Relaxed point defects in Bi2W3O12 (Pca21)

Each is one defect in a periodic cell, named by the atoms that it adds and removes. Nearby atoms may have rearranged, and its site needn't be the most stable one. Unless it was free, the lattice is the bulk crystal's, which may come from another functional.

One interstitial Cl atom (Bi32ClO192W48, charge -1), loosely relaxed in r2SCAN:
273
Lattice="0 0 -10.926 10.8492 0 -5.463 0 -31.1804 0" pbc="T T T"
Bi 10.732 -1.274 -15.605
W 10.829 -27.05 -15.434
O 10.463 -17.925 -15.175
O 8.518 -2.343 -15.105
O 10.544 -25.239 -14.981
O 8.441 -9.628 -15.009
W 8.142 -7.798 -14.651
O 9.432 -15.582 -14.154
O 9.545 -31.174 -14.097
O 6.695 -15.583 -14.138
O 6.541 -11.211 -14.066
O 6.829 -0.013 -14.101
O 7.037 -26.791 -14.039
O 9.321 -19.979 -14.022
O 9.734 -4.404 -14.038
O 6.669 -19.461 -13.751
O 9.308 -11.745 -13.689
O 9.688 -27.338 -13.63
O 6.864 -23.617 -13.603
O 9.54 -7.553 -13.595
O 6.963 -3.857 -13.638
O 9.614 -23.173 -13.434
O 6.863 -8.008 -13.445
Bi 5.537 -29.9 -12.882
Bi 5.305 -16.876 -12.92
Bi 10.711 -16.867 -12.906
Bi 8.018 -14.317 -12.942
Bi 8.248 -1.279 -12.875
W 8.167 -27.062 -12.704
W 8.127 -19.719 -12.742
W 5.384 -11.465 -12.744
W 10.811 -11.462 -12.743
W 5.445 -4.135 -12.707
O 7.759 -28.854 -12.392
O 3.143 -17.929 -12.386
O 8.497 -17.907 -12.44
O 5.782 -13.247 -12.409
O 5.037 -2.343 -12.394
O 10.464 -2.342 -12.393
O 3.04 -25.229 -12.264
O 8.452 -25.236 -12.25
O 7.863 -21.546 -12.29
O 5.098 -9.626 -12.304
O 10.518 -9.625 -12.303
O 5.741 -5.957 -12.242
W 2.696 -23.386 -11.935
W 8.135 -23.398 -11.922
W 5.399 -7.799 -11.919
W 10.824 -7.797 -11.918
O 4.012 -31.177 -11.368
O 9.438 -31.173 -11.366
O 1.383 -15.63 -11.408
O 4.105 -15.586 -11.41
O 6.818 -15.604 -11.406
O 9.515 -15.558 -11.434
O 1.301 -0.009 -11.368
O 6.727 -0.012 -11.367
O 1.126 -26.796 -11.3
O 6.548 -26.808 -11.302
O 4.258 -19.985 -11.279
O 9.741 -19.896 -11.319
O 1.58 -11.192 -11.346
O 7.007 -11.189 -11.341
O 3.83 -4.389 -11.3
O 9.255 -4.389 -11.3
O 1.492 -19.451 -11.016
O 6.881 -19.401 -11.016
O 3.891 -27.338 -10.906
O 9.316 -27.343 -10.906
O 1.267 -23.615 -10.908
O 6.714 -23.578 -10.872
O 4.237 -11.719 -10.948
O 9.662 -11.72 -10.946
O 3.982 -7.576 -10.876
O 9.406 -7.573 -10.875
O 1.178 -3.838 -10.916
O 6.602 -3.838 -10.916
O 3.938 -23.187 -10.697
O 9.417 -23.223 -10.72
O 1.235 -8.025 -10.701
O 6.66 -8.026 -10.702
Bi 2.799 -16.879 -10.184
Bi 8.231 -16.871 -10.229
Bi 0.07 -14.366 -10.191
Bi 5.51 -14.325 -10.177
Bi 2.595 -29.902 -10.145
Bi 8.018 -29.906 -10.141
Bi 5.307 -1.278 -10.142
Bi 10.731 -1.276 -10.141
W 5.401 -27.051 -9.97
W 10.823 -27.042 -9.967
W 0.014 -19.717 -10.019
W 5.428 -19.684 -9.988
W 2.716 -11.467 -10.016
W 8.144 -11.464 -10.013
W 2.681 -4.136 -9.974
W 8.106 -4.135 -9.974
O 10.657 -17.784 -9.909
O 5.017 -17.89 -9.715
O 7.747 -13.25 -9.699
O 2.325 -13.25 -9.708
O 0.391 -28.846 -9.639
O 5.801 -28.848 -9.641
O 0.323 -21.563 -9.576
O 8.44 -9.627 -9.55
O 3.094 -2.345 -9.641
O 8.519 -2.344 -9.641
O 5.124 -25.229 -9.533
O 10.556 -25.227 -9.526
O 5.583 -21.54 -9.541
O 3.013 -9.628 -9.549
O 2.379 -5.958 -9.536
O 7.802 -5.957 -9.536
Cl 8.234 -21.213 -9.252
W 0.029 -23.385 -9.191
W 5.423 -23.376 -9.181
W 2.717 -7.802 -9.188
W 8.142 -7.8 -9.188
O 1.288 -15.6 -8.675
O 3.999 -15.582 -8.679
O 6.71 -15.62 -8.685
O 9.406 -15.611 -8.7
O 4.12 -31.176 -8.635
O 9.541 -31.172 -8.637
O 1.614 -26.792 -8.575
O 7.033 -26.801 -8.577
O 3.859 -19.917 -8.571
O 1.113 -11.204 -8.605
O 6.536 -11.199 -8.606
O 4.31 -4.406 -8.575
O 9.734 -4.406 -8.575
O 1.407 -0.012 -8.638
O 6.83 -0.011 -8.635
O 1.196 -19.446 -8.255
O 9.737 -19.369 -8.282
O 4.264 -27.321 -8.164
O 9.685 -27.334 -8.167
O 6.592 -19.298 -8.198
O 3.884 -11.74 -8.226
O 9.303 -11.732 -8.224
O 1.538 -3.857 -8.175
O 6.963 -3.857 -8.175
O 1.437 -23.634 -8.149
O 6.835 -23.569 -8.124
O 4.116 -7.556 -8.132
O 9.54 -7.555 -8.132
O 4.158 -23.215 -7.957
O 1.437 -8.009 -7.981
O 6.862 -8.01 -7.982
O 9.647 -23.229 -7.912
Bi 10.613 -17.004 -7.516
Bi 0.115 -29.899 -7.417
Bi 5.535 -29.901 -7.413
W 8.157 -19.777 -7.371
Bi 5.305 -16.892 -7.449
Bi 2.591 -14.326 -7.447
Bi 8.001 -14.346 -7.441
Bi 2.824 -1.281 -7.412
Bi 8.249 -1.28 -7.41
W 2.675 -19.716 -7.267
W 5.387 -11.461 -7.281
W 10.81 -11.463 -7.282
W 2.742 -27.054 -7.237
W 8.165 -27.052 -7.24
W 0.02 -4.134 -7.244
W 5.445 -4.135 -7.244
O 5.794 -13.247 -6.96
O 2.338 -28.852 -6.928
O 7.757 -28.85 -6.916
O 2.413 -21.567 -6.873
O 3.057 -17.921 -6.935
O 8.408 -17.885 -6.907
O 0.365 -13.241 -6.944
O 5.039 -2.342 -6.932
O 10.463 -2.342 -6.933
O 3.019 -25.238 -6.755
O 8.443 -25.239 -6.789
O 5.096 -9.626 -6.838
O 10.523 -9.625 -6.84
O 0.317 -5.956 -6.78
O 5.742 -5.957 -6.779
O 7.845 -21.537 -6.654
W 2.695 -23.388 -6.451
W 5.4 -7.797 -6.456
W 10.824 -7.798 -6.456
W 8.12 -23.39 -6.431
O 1.386 -15.594 -5.953
O 9.507 -15.62 -5.964
O 4.013 -31.174 -5.905
O 9.437 -31.175 -5.905
O 4.292 -19.999 -5.871
O 4.081 -15.581 -5.937
O 6.791 -15.61 -5.948
O 1.585 -11.177 -5.882
O 7.009 -11.183 -5.88
O 1.301 -0.01 -5.905
O 6.724 -0.01 -5.904
O 1.119 -26.812 -5.838
O 6.543 -26.801 -5.833
O 9.659 -19.983 -5.816
O 3.83 -4.388 -5.838
O 9.255 -4.387 -5.837
O 6.957 -19.464 -5.555
O 1.567 -19.519 -5.502
O 4.238 -11.725 -5.487
O 9.665 -11.718 -5.487
O 1.178 -3.838 -5.453
O 6.602 -3.837 -5.453
O 3.894 -27.354 -5.441
O 9.323 -27.346 -5.445
O 6.689 -23.662 -5.418
O 1.265 -23.576 -5.419
O 3.983 -7.574 -5.412
O 9.406 -7.575 -5.413
O 3.945 -23.166 -5.221
O 9.375 -23.213 -5.2
O 1.235 -8.027 -5.238
O 6.66 -8.027 -5.239
Bi 8.211 -16.941 -4.779
Bi 2.59 -29.899 -4.682
Bi 8.017 -29.898 -4.686
Bi 2.766 -16.874 -4.712
Bi 0.096 -14.334 -4.701
Bi 5.496 -14.331 -4.709
Bi 5.306 -1.276 -4.677
W 5.473 -19.723 -4.581
W 2.719 -11.463 -4.553
W 8.147 -11.461 -4.553
W 5.398 -27.048 -4.503
W 0.046 -19.646 -4.538
W 2.681 -4.135 -4.511
W 8.106 -4.133 -4.511
O 5.074 -17.935 -4.261
O 7.752 -13.251 -4.255
O 2.315 -13.247 -4.253
O 0.386 -28.843 -4.172
O 5.816 -28.845 -4.171
O 3.093 -2.344 -4.179
O 5.773 -21.575 -4.135
O 3.018 -9.627 -4.085
O 2.379 -5.957 -4.075
O 7.803 -5.956 -4.074
O 5.097 -25.236 -4.048
O 0.274 -21.516 -4.037
W 0.032 -23.362 -3.714
W 5.456 -23.38 -3.727
W 2.718 -7.8 -3.725
O 4.117 -31.173 -3.173
O 1.281 -15.619 -3.221
O 3.996 -15.6 -3.211
O 1.404 -0.01 -3.174
O 1.614 -26.795 -3.114
O 3.981 -19.995 -3.075
O 1.112 -11.203 -3.144
O 4.31 -4.406 -3.113
O 1.377 -19.366 -2.887
O 3.883 -11.74 -2.766
O 4.264 -27.347 -2.7
O 1.467 -23.614 -2.709
O 4.116 -7.554 -2.669
O 1.539 -3.858 -2.712
O 4.194 -23.158 -2.505
O 1.438 -8.009 -2.519
Bi 0.112 -29.894 -1.955
Bi 2.551 -14.358 -1.97
Bi 2.822 -1.28 -1.948
W 2.744 -27.053 -1.777
W 2.758 -19.72 -1.819
W 0.021 -4.135 -1.782
O 2.33 -28.848 -1.456
O 0.352 -13.253 -1.506
O 2.401 -21.549 -1.396
O 0.316 -5.957 -1.316

One interstitial Cl atom (Bi32ClO192W48, charge +1), loosely relaxed in r2SCAN:
273
Lattice="0 0 -10.926 10.8492 0 -5.463 0 -31.1804 0" pbc="T T T"
Bi 10.726 -1.304 -15.606
W 10.823 -27.062 -15.456
O 10.481 -17.91 -15.135
O 8.517 -2.349 -15.101
O 10.54 -25.208 -15
O 8.455 -9.63 -15.001
W 8.144 -7.796 -14.644
O 6.997 -26.856 -14.062
O 6.736 -15.583 -14.133
O 9.447 -15.56 -14.126
O 6.548 -11.202 -14.066
O 6.808 -0.044 -14.101
O 9.536 -0.019 -14.094
O 9.278 -19.994 -14.036
O 9.729 -4.414 -14.038
O 9.437 -23.074 -13.763
O 9.666 -27.351 -13.683
O 6.619 -19.433 -13.674
O 9.322 -11.75 -13.682
O 9.538 -7.552 -13.586
O 6.955 -3.859 -13.641
O 6.648 -23.57 -13.395
O 6.862 -8.011 -13.443
Bi 5.52 -29.939 -12.867
Bi 5.319 -16.839 -12.898
Bi 10.748 -16.829 -12.888
Bi 8.027 -14.287 -12.907
Bi 8.238 -1.317 -12.884
W 8.157 -27.074 -12.744
W 8.119 -19.69 -12.723
W 5.398 -11.448 -12.74
W 10.824 -11.45 -12.74
W 5.438 -4.138 -12.71
O 8.461 -25.192 -12.47
O 7.787 -28.865 -12.4
O 3.093 -17.91 -12.428
O 8.518 -17.914 -12.433
O 5.808 -13.241 -12.401
O 5.029 -2.345 -12.399
O 10.459 -2.346 -12.398
O 3.03 -25.213 -12.33
W 8.438 -23.306 -12.253
O 7.798 -21.555 -12.261
O 5.099 -9.627 -12.303
O 10.523 -9.628 -12.303
O 5.744 -5.956 -12.235
W 2.836 -23.369 -12.055
W 5.405 -7.792 -11.912
W 10.83 -7.794 -11.911
O 1.41 -15.583 -11.395
O 4.124 -15.564 -11.397
O 6.834 -15.578 -11.399
O 9.545 -15.558 -11.393
O 1.292 -0.023 -11.373
O 4.008 -0.01 -11.373
O 6.72 -0.034 -11.374
O 9.433 -0.001 -11.367
O 1.116 -26.77 -11.32
O 6.5 -26.848 -11.344
O 4.315 -19.95 -11.332
O 9.731 -19.974 -11.321
O 1.604 -11.182 -11.341
O 7.029 -11.179 -11.341
O 3.825 -4.39 -11.299
O 9.249 -4.391 -11.301
O 9.32 -27.267 -10.965
O 9.719 -23.127 -11.044
O 3.834 -27.286 -10.922
O 4.195 -23.193 -10.939
O 1.549 -19.419 -10.932
O 6.973 -19.436 -10.938
O 4.257 -11.723 -10.94
O 9.682 -11.726 -10.94
O 3.99 -7.577 -10.866
O 9.415 -7.578 -10.866
O 1.174 -3.836 -10.917
O 6.598 -3.833 -10.918
O 1.512 -23.63 -10.756
O 1.242 -8.036 -10.7
O 6.667 -8.034 -10.701
O 7.094 -23.687 -10.632
Bi 8.004 -29.927 -10.153
Bi 2.825 -16.835 -10.158
Bi 0.116 -14.282 -10.18
Bi 5.541 -14.28 -10.181
Bi 2.597 -29.931 -10.136
Bi 8.244 -16.824 -10.146
Bi 5.297 -1.306 -10.149
Bi 10.722 -1.297 -10.139
W 5.362 -27.086 -10.002
W 10.83 -27.046 -10.003
W 0.035 -19.686 -9.995
W 5.459 -19.714 -10.001
W 2.738 -11.45 -10.01
W 8.163 -11.449 -10.011
W 2.674 -4.141 -9.975
W 8.099 -4.14 -9.976
O 5.706 -28.893 -9.75
Cl 7.907 -24.889 -9.823
O 0.363 -28.848 -9.712
O 5.06 -17.931 -9.668
O 10.476 -17.915 -9.674
O 2.338 -13.245 -9.697
O 7.758 -13.243 -9.698
O 5.742 -21.577 -9.624
O 0.364 -21.546 -9.58
O 3.089 -2.348 -9.635
O 8.516 -2.348 -9.638
O 5.128 -25.213 -9.53
O 10.62 -25.211 -9.528
O 3.031 -9.629 -9.539
O 8.455 -9.629 -9.539
O 2.371 -5.961 -9.538
O 7.796 -5.96 -9.537
W 0.193 -23.4 -9.393
W 5.358 -23.364 -9.178
W 2.719 -7.797 -9.181
W 8.144 -7.795 -9.182
O 1.316 -15.583 -8.667
O 4.023 -15.568 -8.663
O 6.739 -15.584 -8.67
O 9.443 -15.56 -8.663
O 1.568 -26.803 -8.593
O 3.851 -20.006 -8.587
O 9.276 -19.983 -8.584
O 1.124 -11.202 -8.603
O 6.548 -11.201 -8.603
O 4.305 -4.415 -8.575
O 9.729 -4.415 -8.576
O 1.396 -0.023 -8.642
O 4.105 -0.01 -8.634
O 6.817 -0.025 -8.644
O 9.525 -0.003 -8.637
O 6.913 -26.995 -8.512
O 4.219 -27.342 -8.213
O 9.614 -27.309 -8.224
O 3.89 -23.115 -8.232
O 9.446 -23.121 -8.183
O 6.612 -19.485 -8.216
O 1.196 -19.442 -8.214
O 3.896 -11.746 -8.218
O 9.321 -11.748 -8.218
O 1.533 -3.861 -8.177
O 6.956 -3.858 -8.178
O 4.113 -7.551 -8.123
O 9.538 -7.552 -8.123
O 1.25 -23.599 -8.005
O 1.438 -8.013 -7.98
O 6.862 -8.01 -7.98
O 6.539 -23.484 -7.865
Bi 0.09 -29.938 -7.398
Bi 5.517 -29.944 -7.405
Bi 5.317 -16.849 -7.434
Bi 10.739 -16.845 -7.438
Bi 2.607 -14.288 -7.443
Bi 8.023 -14.285 -7.439
Bi 2.812 -1.31 -7.418
Bi 8.236 -1.306 -7.418
W 2.718 -27.057 -7.266
W 2.7 -19.722 -7.267
W 8.123 -19.719 -7.267
W 5.399 -11.447 -7.277
W 10.823 -11.45 -7.277
W 8.13 -27.11 -7.225
W 0.015 -4.14 -7.246
W 5.439 -4.138 -7.247
O 3.113 -17.933 -6.957
O 8.505 -17.923 -6.963
O 7.814 -28.906 -6.866
O 2.327 -28.844 -6.934
O 3.036 -25.208 -6.864
O 8.371 -25.215 -6.897
O 0.389 -13.242 -6.938
O 5.808 -13.242 -6.94
O 5.028 -2.344 -6.94
O 10.457 -2.346 -6.938
O 2.389 -21.542 -6.781
O 7.862 -21.543 -6.77
O 5.099 -9.627 -6.84
O 10.524 -9.628 -6.84
O 0.32 -5.959 -6.772
O 5.745 -5.957 -6.771
W 2.75 -23.379 -6.47
W 8.165 -23.388 -6.483
W 5.405 -7.791 -6.448
W 10.83 -7.794 -6.448
O 4.01 -31.173 -5.914
O 1.133 -26.782 -5.858
O 4.32 -19.991 -5.866
O 9.747 -19.953 -5.858
O 1.41 -15.579 -5.938
O 4.122 -15.566 -5.936
O 6.833 -15.578 -5.934
O 9.544 -15.561 -5.935
O 1.604 -11.18 -5.877
O 7.028 -11.179 -5.879
O 1.289 -0.019 -5.908
O 6.713 -0.031 -5.906
O 9.436 -0.009 -5.902
O 6.55 -26.817 -5.827
O 3.825 -4.388 -5.837
O 9.25 -4.39 -5.838
O 3.877 -27.302 -5.475
O 9.307 -27.285 -5.476
O 4.187 -23.166 -5.458
O 9.611 -23.204 -5.476
O 1.542 -19.414 -5.475
O 6.968 -19.438 -5.472
O 4.257 -11.723 -5.477
O 9.681 -11.725 -5.477
O 1.171 -3.841 -5.454
O 6.598 -3.832 -5.455
O 3.99 -7.577 -5.403
O 9.414 -7.578 -5.403
O 1.498 -23.613 -5.247
O 6.946 -23.61 -5.2
O 1.242 -8.036 -5.237
O 6.667 -8.035 -5.238
Bi 2.583 -29.917 -4.681
Bi 8.014 -29.932 -4.675
Bi 2.826 -16.845 -4.702
Bi 8.243 -16.833 -4.701
Bi 0.121 -14.278 -4.715
Bi 5.538 -14.281 -4.716
Bi 5.295 -1.296 -4.679
W 5.381 -27.075 -4.518
W 0.032 -19.698 -4.537
W 5.457 -19.712 -4.539
W 8.162 -11.45 -4.548
W 2.739 -11.449 -4.547
W 2.673 -4.14 -4.513
W 8.099 -4.141 -4.514
O 5.751 -28.87 -4.224
O 0.345 -28.84 -4.228
O 5.046 -17.929 -4.22
O 2.337 -13.245 -4.236
O 7.758 -13.244 -4.236
O 3.08 -2.345 -4.179
O 5.135 -25.218 -4.072
O 0.354 -21.526 -4.084
O 5.763 -21.546 -4.074
O 3.031 -9.629 -4.076
O 2.372 -5.961 -4.074
O 7.796 -5.96 -4.075
W 0.022 -23.353 -3.752
W 5.466 -23.385 -3.765
W 2.719 -7.795 -3.718
O 1.309 -15.586 -3.205
O 4.021 -15.567 -3.204
O 1.385 -0.019 -3.178
O 4.095 -0.002 -3.177
O 1.585 -26.829 -3.132
O 3.839 -19.986 -3.124
O 1.124 -11.203 -3.14
O 4.303 -4.411 -3.113
O 3.896 -11.747 -2.755
O 4.242 -27.331 -2.726
O 3.984 -23.14 -2.742
O 1.188 -19.431 -2.742
O 4.113 -7.551 -2.66
O 1.532 -3.862 -2.714
O 1.272 -23.565 -2.521
O 1.438 -8.012 -2.517
Bi 2.601 -14.294 -1.98
Bi 2.806 -1.304 -1.959
Bi 0.085 -29.935 -1.934
W 2.72 -27.076 -1.798
W 2.696 -19.694 -1.802
W 0.014 -4.14 -1.784
O 2.332 -28.854 -1.466
O 0.386 -13.243 -1.476
O 2.419 -21.541 -1.315
O 0.32 -5.959 -1.308

One interstitial Cl atom (Bi32ClO192W48, charge +3), relaxed in r2SCAN:
273
Lattice="0 0 -10.926 10.8492 0 -5.463 0 -31.1804 0" pbc="T T T"
Bi 10.731 -1.39 -15.549
W 10.83 -27.079 -15.416
O 10.57 -17.863 -15.318
O 10.57 -25.216 -15.16
O 8.529 -2.364 -15.079
O 8.467 -9.636 -14.983
W 10.84 -23.385 -14.744
W 8.151 -7.81 -14.609
O 9.276 -19.715 -14.07
O 6.731 -15.562 -14.121
O 9.46 -15.503 -14.135
O 6.542 -11.199 -14.061
O 6.81 -0.106 -14.077
O 9.546 -0.059 -14.054
O 9.743 -4.42 -14.016
O 6.95 -26.745 -13.871
O 6.602 -19.285 -13.756
O 9.633 -27.126 -13.652
O 9.319 -11.758 -13.674
O 6.88 -23.686 -13.647
O 9.549 -7.555 -13.559
O 6.97 -3.86 -13.618
O 9.475 -23.344 -13.546
O 6.875 -8.028 -13.406
Bi 5.314 -16.781 -12.861
Bi 10.769 -16.724 -12.857
Bi 8.018 -14.246 -12.913
Bi 5.502 -30.027 -12.837
W 8.092 -19.435 -12.779
Bi 8.253 -1.363 -12.836
O 7.896 -29.026 -12.73
W 8.139 -27.265 -12.669
W 5.394 -11.444 -12.735
W 10.823 -11.447 -12.737
W 5.459 -4.169 -12.686
O 7.77 -21.37 -12.507
O 3.071 -17.915 -12.379
O 8.412 -17.689 -12.446
O 5.792 -13.237 -12.396
O 5.041 -2.364 -12.356
O 10.468 -2.36 -12.357
O 2.909 -25.227 -12.321
O 5.091 -9.627 -12.278
O 10.518 -9.632 -12.275
O 5.771 -5.967 -12.214
W 8.084 -23.061 -12.115
W 2.659 -23.37 -12.021
W 5.407 -7.806 -11.876
W 10.833 -7.807 -11.877
O 8.492 -25.247 -11.726
O 4.305 -19.996 -11.385
O 9.67 -19.821 -11.357
O 1.386 -15.563 -11.395
O 4.1 -15.54 -11.394
O 6.796 -15.545 -11.381
O 9.532 -15.478 -11.385
O 1.606 -11.176 -11.337
O 7.028 -11.177 -11.34
O 3.833 -4.416 -11.282
O 9.26 -4.405 -11.28
O 1.319 -0.089 -11.302
O 4.017 -0.052 -11.336
O 6.733 -0.073 -11.336
O 9.445 -0.055 -11.301
O 6.731 -27.107 -11.191
O 1.228 -26.921 -11.211
O 3.98 -27.349 -11.068
O 9.45 -27.592 -11.013
O 1.244 -23.493 -10.953
O 6.714 -23.373 -11.012
O 1.55 -19.569 -10.99
O 6.955 -19.422 -11.011
O 9.414 -22.876 -10.92
O 4.258 -11.721 -10.929
O 9.676 -11.738 -10.934
O 1.184 -3.846 -10.895
O 6.608 -3.842 -10.893
O 3.918 -23.164 -10.805
O 3.994 -7.568 -10.836
O 9.419 -7.575 -10.839
O 1.242 -8.045 -10.664
O 6.666 -8.046 -10.664
Bi 2.812 -16.825 -10.152
Bi 0.116 -14.234 -10.16
Bi 5.507 -14.24 -10.164
Cl 8.601 -25.277 -10.132
W 0.021 -19.667 -10.051
W 5.431 -19.687 -10.058
Bi 8.209 -16.717 -10.105
Bi 5.3 -1.382 -10.134
Bi 10.747 -1.38 -10.128
Bi 8.042 -30.079 -10.004
Bi 2.642 -30.02 -10.045
W 5.376 -27.137 -9.965
W 10.841 -19.516 -10.049
W 2.738 -11.44 -10.006
W 8.159 -11.445 -10.007
W 2.684 -4.168 -9.958
W 8.11 -4.162 -9.954
O 5.251 -25.238 -9.773
O 10.161 -25.23 -9.829
O 5.042 -17.908 -9.772
O 10.552 -17.751 -9.816
O 2.342 -13.238 -9.687
O 7.738 -13.235 -9.682
O 5.641 -28.921 -9.559
O 5.664 -21.534 -9.552
O 3.11 -2.368 -9.623
O 8.525 -2.367 -9.603
O 0.297 -28.863 -9.532
O 0.16 -21.54 -9.488
O 3.044 -9.628 -9.523
O 8.465 -9.633 -9.524
O 2.366 -5.968 -9.505
O 7.797 -5.97 -9.511
W 5.41 -23.376 -9.3
W 2.726 -7.805 -9.144
W 8.15 -7.806 -9.146
O 4.021 -15.552 -8.664
O 1.318 -15.541 -8.654
O 6.731 -15.547 -8.658
O 3.848 -19.918 -8.641
O 9.328 -19.825 -8.631
O 9.441 -15.493 -8.644
O 1.116 -11.191 -8.603
O 6.539 -11.191 -8.597
O 4.319 -4.429 -8.556
O 9.744 -4.428 -8.555
O 1.415 -0.083 -8.605
O 6.818 -0.096 -8.583
O 4.096 -0.043 -8.607
O 9.509 -0.046 -8.589
O 6.912 -26.886 -8.475
O 1.504 -26.774 -8.486
O 9.615 -27.389 -8.295
O 4.182 -27.192 -8.292
O 1.197 -19.419 -8.277
O 6.643 -19.413 -8.292
O 1.357 -23.63 -8.193
O 6.802 -23.62 -8.24
O 9.534 -23.171 -8.204
O 9.317 -11.752 -8.21
O 3.887 -11.74 -8.206
O 1.544 -3.858 -8.156
O 6.974 -3.873 -8.153
O 4.117 -23.291 -8.084
O 9.547 -7.554 -8.096
O 4.122 -7.549 -8.093
O 1.449 -8.028 -7.943
O 6.874 -8.026 -7.943
Bi 0.128 -29.993 -7.372
Bi 5.314 -16.813 -7.405
Bi 10.758 -16.749 -7.37
Bi 2.62 -14.249 -7.442
Bi 8.009 -14.227 -7.427
Bi 2.832 -1.389 -7.383
Bi 8.252 -1.395 -7.361
Bi 5.522 -29.99 -7.349
W 2.688 -19.701 -7.319
W 8.122 -19.672 -7.311
W 5.393 -11.442 -7.271
W 10.822 -11.445 -7.275
W 2.719 -27.081 -7.241
W 8.142 -27.12 -7.214
W 0.031 -4.164 -7.223
W 5.457 -4.171 -7.228
O 2.406 -28.882 -7.009
O 7.874 -21.546 -6.981
O 3.089 -17.925 -6.954
O 7.778 -28.91 -6.926
O 8.447 -25.238 -6.937
O 2.407 -21.565 -6.916
O 8.471 -17.893 -6.929
O 0.401 -13.232 -6.937
O 5.796 -13.239 -6.939
O 5.055 -2.365 -6.907
O 10.464 -2.365 -6.898
O 5.091 -9.627 -6.814
O 10.518 -9.631 -6.815
O 0.339 -5.965 -6.752
O 2.962 -25.232 -6.733
O 5.767 -5.968 -6.745
W 8.119 -23.38 -6.583
W 2.692 -23.392 -6.522
W 5.409 -7.806 -6.411
W 10.833 -7.807 -6.414
O 4.296 -20.029 -5.918
O 9.717 -19.971 -5.897
O 1.393 -15.561 -5.94
O 6.817 -15.572 -5.931
O 4.11 -15.55 -5.941
O 9.532 -15.504 -5.93
O 1.608 -11.176 -5.873
O 7.03 -11.178 -5.877
O 1.347 -0.115 -5.875
O 4.054 -0.087 -5.869
O 6.75 -0.094 -5.865
O 9.474 -0.065 -5.862
O 3.837 -4.402 -5.816
O 9.259 -4.41 -5.816
O 1.236 -26.95 -5.703
O 6.706 -26.839 -5.732
O 4.032 -27.374 -5.57
O 9.388 -27.367 -5.531
O 1.211 -23.589 -5.49
O 6.714 -23.563 -5.514
O 6.957 -19.514 -5.542
O 1.512 -19.437 -5.541
O 4.261 -11.721 -5.466
O 9.679 -11.734 -5.471
O 9.387 -23.173 -5.378
O 3.995 -7.57 -5.372
O 9.417 -7.576 -5.375
O 1.187 -3.839 -5.431
O 6.611 -3.844 -5.43
O 3.932 -23.14 -5.291
O 1.243 -8.042 -5.202
O 6.668 -8.047 -5.2
Bi 2.826 -16.828 -4.703
Bi 8.253 -16.8 -4.705
Bi 5.529 -14.27 -4.701
Bi 0.12 -14.235 -4.695
Bi 5.354 -1.409 -4.669
Bi 2.675 -30.083 -4.605
Bi 8.025 -30.002 -4.603
W 5.429 -19.692 -4.607
W 0.045 -27.372 -4.452
W 5.434 -27.067 -4.503
W 2.742 -11.441 -4.543
W 8.161 -11.447 -4.544
W 2.687 -4.164 -4.49
W 8.112 -4.167 -4.489
O 5.052 -17.901 -4.395
O 0.389 -29.095 -4.241
O 5.145 -25.214 -4.169
O 2.347 -13.24 -4.227
O 7.746 -13.241 -4.231
O 5.827 -28.841 -4.111
O 5.739 -21.549 -4.061
O 0.371 -21.413 -4.066
O 3.043 -9.628 -4.058
O 3.108 -2.369 -4.136
O 2.37 -5.966 -4.045
O 7.797 -5.969 -4.043
W 0.036 -23.151 -3.899
W 5.458 -23.381 -3.794
W 2.727 -7.805 -3.682
O 3.86 -19.882 -3.179
O 4.016 -15.552 -3.208
O 1.309 -15.55 -3.189
O 1.371 -26.795 -3.054
O 1.117 -11.195 -3.141
O 4.321 -4.427 -3.088
O 1.409 -0.117 -3.116
O 4.114 -0.077 -3.141
O 4.118 -27.264 -2.848
O 1.341 -23.632 -2.811
O 1.201 -19.326 -2.822
O 3.887 -11.739 -2.743
O 1.545 -3.864 -2.689
O 4.179 -23.23 -2.587
O 4.122 -7.547 -2.631
O 1.449 -8.025 -2.48
Bi 2.602 -14.254 -1.985
W 2.684 -19.678 -1.862
Bi 2.824 -1.414 -1.921
Bi 0.114 -30.068 -1.805
W 2.676 -27.083 -1.801
W 0.029 -4.166 -1.762
O 2.353 -28.875 -1.567
O 2.41 -21.557 -1.556
O 0.393 -13.234 -1.475
O 0.338 -5.968 -1.286
